Relaxed structures from a DFT study of MoO2(CH3)I adsorbed on Mo(111)

They can include metastable forms and reference structures, such as a clean host or a free molecule. Learned potentials proposed many of the starting structures, and made any amorphous part.

A slab (CH3IMo85O2), relaxed in rev-vdW-DF2 with the first 42 atoms held:
92
Lattice="11.7814 0 0 -5.8907 10.203 0 0 0 25" pbc="T T F"
Mo 9.257 0.486 6
Mo 1.683 1.943 6
Mo 5.891 3.401 6
Mo -1.683 4.859 6
Mo 2.525 6.316 6
Mo 6.732 7.774 6
Mo -0.841 9.231 6
Mo 6.732 0.972 6.909
Mo -0.841 2.429 6.909
Mo 3.366 3.887 6.909
Mo 7.574 5.344 6.909
Mo 0 6.802 6.909
Mo 4.208 8.26 6.909
Mo -3.366 9.717 6.909
Mo 0 0 7.818
Mo 4.208 1.458 7.818
Mo 8.415 2.915 7.818
Mo 0.842 4.373 7.818
Mo 5.049 5.83 7.818
Mo -2.525 7.288 7.818
Mo 1.683 8.745 7.818
Mo 9.257 0.486 8.727
Mo 1.683 1.943 8.727
Mo 5.891 3.401 8.727
Mo -1.683 4.859 8.727
Mo 2.525 6.316 8.727
Mo 6.732 7.774 8.727
Mo -0.841 9.231 8.727
Mo 6.732 0.972 9.636
Mo -0.841 2.429 9.636
Mo 3.366 3.887 9.636
Mo 7.574 5.344 9.636
Mo 0 6.802 9.636
Mo 4.208 8.26 9.636
Mo -3.366 9.717 9.636
Mo 0 0 10.545
Mo 4.208 1.458 10.545
Mo 8.415 2.915 10.545
Mo 0.842 4.373 10.545
Mo 5.049 5.83 10.545
Mo -2.525 7.288 10.545
Mo 1.683 8.745 10.545
Mo 9.264 0.487 11.463
Mo 1.682 1.947 11.467
Mo 5.88 3.404 11.471
Mo -1.677 4.861 11.472
Mo 2.525 6.313 11.45
Mo 6.732 7.769 11.47
Mo -0.846 9.235 11.461
Mo 6.725 0.977 12.382
Mo -0.838 2.422 12.396
Mo 3.354 3.892 12.396
Mo 7.573 5.337 12.385
Mo 0.006 6.81 12.393
Mo 4.192 8.25 12.364
Mo -3.369 9.71 12.378
Mo 4.184 1.476 13.306
Mo 8.415 2.917 13.295
Mo 0.838 4.381 13.31
Mo 5.022 5.83 13.315
Mo -2.488 7.286 13.305
Mo 1.675 8.751 13.262
Mo 5.877 10.181 13.29
Mo 9.224 0.474 14.236
Mo -1.668 4.856 14.246
Mo 2.524 6.348 14.229
Mo 6.735 7.731 14.206
Mo 1.665 1.917 14.255
Mo 5.876 3.426 14.255
Mo -0.799 9.234 14.263
Mo 6.71 1.026 15.004
Mo -0.858 2.378 15.021
Mo 7.584 5.349 15.015
Mo -3.387 9.691 15
Mo 3.35 3.872 15.133
Mo 0.01 6.819 15.149
Mo 4.191 8.276 15.059
Mo 8.402 2.927 15.742
Mo 4.175 1.389 15.758
Mo 0.786 4.295 15.807
Mo -2.561 7.311 15.762
Mo -5.863 10.164 15.777
Mo 5.093 5.814 15.88
Mo 1.59 8.899 15.908
Mo 2.585 6.482 16.835
O 0.643 5.891 16.971
H 3.559 3.489 17.343
C 3.814 4.587 17.449
O 1.818 8.166 17.6
H 4.898 4.583 17.75
I 5.048 7.947 17.786
H 3.26 4.888 18.375

A slab (CH3IMo85O2), relaxed in rev-vdW-DF2 with the first 42 atoms held:
92
Lattice="11.7814 0 0 -5.8907 10.203 0 0 0 25" pbc="T T F"
Mo 9.257 0.486 6
Mo 1.683 1.943 6
Mo 5.891 3.401 6
Mo -1.683 4.859 6
Mo 2.525 6.316 6
Mo 6.732 7.774 6
Mo -0.841 9.231 6
Mo 6.732 0.972 6.909
Mo -0.841 2.429 6.909
Mo 3.366 3.887 6.909
Mo 7.574 5.344 6.909
Mo 0 6.802 6.909
Mo 4.208 8.26 6.909
Mo -3.366 9.717 6.909
Mo 0 0 7.818
Mo 4.208 1.458 7.818
Mo 8.415 2.915 7.818
Mo 0.842 4.373 7.818
Mo 5.049 5.83 7.818
Mo -2.525 7.288 7.818
Mo 1.683 8.745 7.818
Mo 9.257 0.486 8.727
Mo 1.683 1.943 8.727
Mo 5.891 3.401 8.727
Mo -1.683 4.859 8.727
Mo 2.525 6.316 8.727
Mo 6.732 7.774 8.727
Mo -0.841 9.231 8.727
Mo 6.732 0.972 9.636
Mo -0.841 2.429 9.636
Mo 3.366 3.887 9.636
Mo 7.574 5.344 9.636
Mo 0 6.802 9.636
Mo 4.208 8.26 9.636
Mo -3.366 9.717 9.636
Mo 0 0 10.545
Mo 4.208 1.458 10.545
Mo 8.415 2.915 10.545
Mo 0.842 4.373 10.545
Mo 5.049 5.83 10.545
Mo -2.525 7.288 10.545
Mo 1.683 8.745 10.545
Mo -0.844 9.237 11.444
Mo 9.256 0.483 11.468
Mo 1.689 1.94 11.474
Mo 5.892 3.395 11.466
Mo -1.684 4.853 11.464
Mo 2.517 6.322 11.471
Mo 6.727 7.776 11.465
Mo 6.725 0.968 12.382
Mo -0.838 2.432 12.38
Mo 3.369 3.885 12.387
Mo 7.567 5.338 12.374
Mo -0.015 6.793 12.387
Mo 4.207 8.262 12.394
Mo -3.371 9.696 12.392
Mo 4.202 1.444 13.305
Mo 8.403 2.891 13.301
Mo 0.829 4.39 13.301
Mo 5.046 5.836 13.288
Mo -2.534 7.277 13.269
Mo 1.661 8.742 13.31
Mo -5.871 10.201 13.307
Mo 9.279 0.484 14.226
Mo 1.7 1.942 14.246
Mo 2.506 6.326 14.237
Mo -0.865 9.192 14.199
Mo 5.896 3.412 14.251
Mo -1.694 4.896 14.261
Mo 6.759 7.772 14.266
Mo -0.829 2.43 15.005
Mo 3.366 3.916 15.008
Mo 7.538 5.307 15.01
Mo 4.199 8.274 15.014
Mo 6.73 0.963 15.123
Mo 0.002 6.768 15.146
Mo -3.39 9.701 15.149
Mo 5.033 5.835 15.736
Mo 11.722 0.021 15.774
Mo 4.184 1.52 15.809
Mo 8.473 2.947 15.756
Mo 0.834 4.314 15.769
Mo -2.688 7.131 15.883
Mo 1.689 8.795 15.85
Mo -0.914 9.121 16.702
O 3.36 0.13 16.987
O 0.457 7.64 16.98
C 7.016 0.202 17.463
H 7.173 1.303 17.516
H 2.057 9.948 17.877
H 6.235 0 18.247
I -2.458 7.448 18.567

A slab (CH3IMo85O2), relaxed in rev-vdW-DF2 with the first 42 atoms held:
92
Lattice="11.7814 0 0 -5.8907 10.203 0 0 0 25" pbc="T T F"
Mo 9.257 0.486 6
Mo 1.683 1.943 6
Mo 5.891 3.401 6
Mo -1.683 4.859 6
Mo 2.525 6.316 6
Mo 6.732 7.774 6
Mo -0.841 9.231 6
Mo 6.732 0.972 6.909
Mo -0.841 2.429 6.909
Mo 3.366 3.887 6.909
Mo 7.574 5.344 6.909
Mo 0 6.802 6.909
Mo 4.208 8.26 6.909
Mo -3.366 9.717 6.909
Mo 0 0 7.818
Mo 4.208 1.458 7.818
Mo 8.415 2.915 7.818
Mo 0.842 4.373 7.818
Mo 5.049 5.83 7.818
Mo -2.525 7.288 7.818
Mo 1.683 8.745 7.818
Mo 9.257 0.486 8.727
Mo 1.683 1.943 8.727
Mo 5.891 3.401 8.727
Mo -1.683 4.859 8.727
Mo 2.525 6.316 8.727
Mo 6.732 7.774 8.727
Mo -0.841 9.231 8.727
Mo 6.732 0.972 9.636
Mo -0.841 2.429 9.636
Mo 3.366 3.887 9.636
Mo 7.574 5.344 9.636
Mo 0 6.802 9.636
Mo 4.208 8.26 9.636
Mo -3.366 9.717 9.636
Mo 0 0 10.545
Mo 4.208 1.458 10.545
Mo 8.415 2.915 10.545
Mo 0.842 4.373 10.545
Mo 5.049 5.83 10.545
Mo -2.525 7.288 10.545
Mo 1.683 8.745 10.545
Mo 9.252 0.49 11.468
Mo 1.681 1.947 11.45
Mo 5.885 3.395 11.466
Mo -1.681 4.857 11.475
Mo 2.527 6.311 11.461
Mo 6.733 7.773 11.467
Mo -0.849 9.239 11.47
Mo 6.723 0.98 12.398
Mo -0.839 2.416 12.378
Mo 3.358 3.883 12.388
Mo 7.576 5.338 12.376
Mo 0.004 6.799 12.377
Mo 4.199 8.257 12.367
Mo -3.375 9.71 12.387
Mo 4.176 1.463 13.324
Mo 8.428 2.914 13.303
Mo 0.854 4.352 13.32
Mo 5.041 5.814 13.297
Mo -2.537 7.301 13.303
Mo 1.667 8.75 13.291
Mo 5.887 10.191 13.284
Mo 9.25 0.482 14.246
Mo 1.655 1.917 14.234
Mo 5.9 3.41 14.243
Mo -1.658 4.864 14.22
Mo 2.53 6.314 14.241
Mo 6.722 7.791 14.247
Mo -0.853 9.237 14.24
Mo 6.714 0.993 15.033
Mo 7.594 5.337 15.007
Mo 0.005 6.811 15.011
Mo 4.172 8.236 14.995
Mo -0.862 2.403 15.088
Mo 3.392 3.938 15.145
Mo -3.366 9.662 15.137
Mo 1.658 8.752 15.737
Mo 4.171 1.505 15.837
Mo 8.398 2.935 15.78
Mo 0.831 4.486 15.829
Mo 5.11 5.874 15.763
Mo -2.52 7.224 15.768
Mo 5.737 10.07 15.852
Mo 1.57 1.76 16.808
O 2.969 0.324 16.992
O 3.209 3.037 16.981
I -0.716 3.328 17.839
H -5.219 9.275 17.84
C 0.413 0.152 18.001
H 11.128 0.226 18.294
H 1.014 0.437 18.881

A slab (CH3IMo85O2), relaxed in rev-vdW-DF2 with the first 42 atoms held:
92
Lattice="11.7814 0 0 -5.8907 10.203 0 0 0 25" pbc="T T F"
Mo 9.257 0.486 6
Mo 1.683 1.943 6
Mo 5.891 3.401 6
Mo -1.683 4.859 6
Mo 2.525 6.316 6
Mo 6.732 7.774 6
Mo -0.841 9.231 6
Mo 6.732 0.972 6.909
Mo -0.841 2.429 6.909
Mo 3.366 3.887 6.909
Mo 7.574 5.344 6.909
Mo 0 6.802 6.909
Mo 4.208 8.26 6.909
Mo -3.366 9.717 6.909
Mo 0 0 7.818
Mo 4.208 1.458 7.818
Mo 8.415 2.915 7.818
Mo 0.842 4.373 7.818
Mo 5.049 5.83 7.818
Mo -2.525 7.288 7.818
Mo 1.683 8.745 7.818
Mo 9.257 0.486 8.727
Mo 1.683 1.943 8.727
Mo 5.891 3.401 8.727
Mo -1.683 4.859 8.727
Mo 2.525 6.316 8.727
Mo 6.732 7.774 8.727
Mo -0.841 9.231 8.727
Mo 6.732 0.972 9.636
Mo -0.841 2.429 9.636
Mo 3.366 3.887 9.636
Mo 7.574 5.344 9.636
Mo 0 6.802 9.636
Mo 4.208 8.26 9.636
Mo -3.366 9.717 9.636
Mo 0 0 10.545
Mo 4.208 1.458 10.545
Mo 8.415 2.915 10.545
Mo 0.842 4.373 10.545
Mo 5.049 5.83 10.545
Mo -2.525 7.288 10.545
Mo 1.683 8.745 10.545
Mo 5.886 3.396 11.447
Mo 9.252 0.484 11.469
Mo 1.688 1.948 11.468
Mo -1.683 4.853 11.464
Mo 2.523 6.316 11.464
Mo 6.734 7.774 11.466
Mo -0.84 9.24 11.47
Mo 6.74 0.97 12.392
Mo -0.842 2.426 12.381
Mo 3.368 3.895 12.39
Mo 7.565 5.335 12.392
Mo 0.003 6.8 12.379
Mo 4.205 8.26 12.383
Mo -3.364 9.721 12.392
Mo 11.773 0.001 13.293
Mo 4.222 1.482 13.307
Mo 8.401 2.895 13.292
Mo 0.861 4.378 13.305
Mo 5.034 5.818 13.28
Mo -2.535 7.274 13.281
Mo 1.68 8.755 13.307
Mo 1.672 1.962 14.236
Mo 5.893 3.406 14.246
Mo -1.689 4.841 14.245
Mo 6.724 7.77 14.239
Mo -0.849 9.223 14.233
Mo 9.246 0.507 14.271
Mo 2.546 6.317 14.254
Mo -0.832 2.424 15.015
Mo 7.581 5.342 15.042
Mo -0.007 6.801 15.001
Mo 4.203 8.271 15.016
Mo -3.365 9.721 15.004
Mo 6.753 0.909 15.148
Mo 3.329 3.917 15.179
Mo -2.525 7.269 15.734
Mo 5.889 10.198 15.737
Mo 4.19 1.444 15.815
Mo 0.765 4.408 15.771
Mo 5.091 5.973 15.846
Mo 1.682 8.669 15.774
Mo 8.509 3.011 15.868
Mo 5.921 3.286 16.843
O 5.873 1.268 16.992
O 3.848 3.095 16.987
H 8.53 2.066 17.875
C 7.857 2.959 18.027
H 8.463 3.804 18.398
I 5.536 5.54 18.523
H 7.21 2.618 18.855
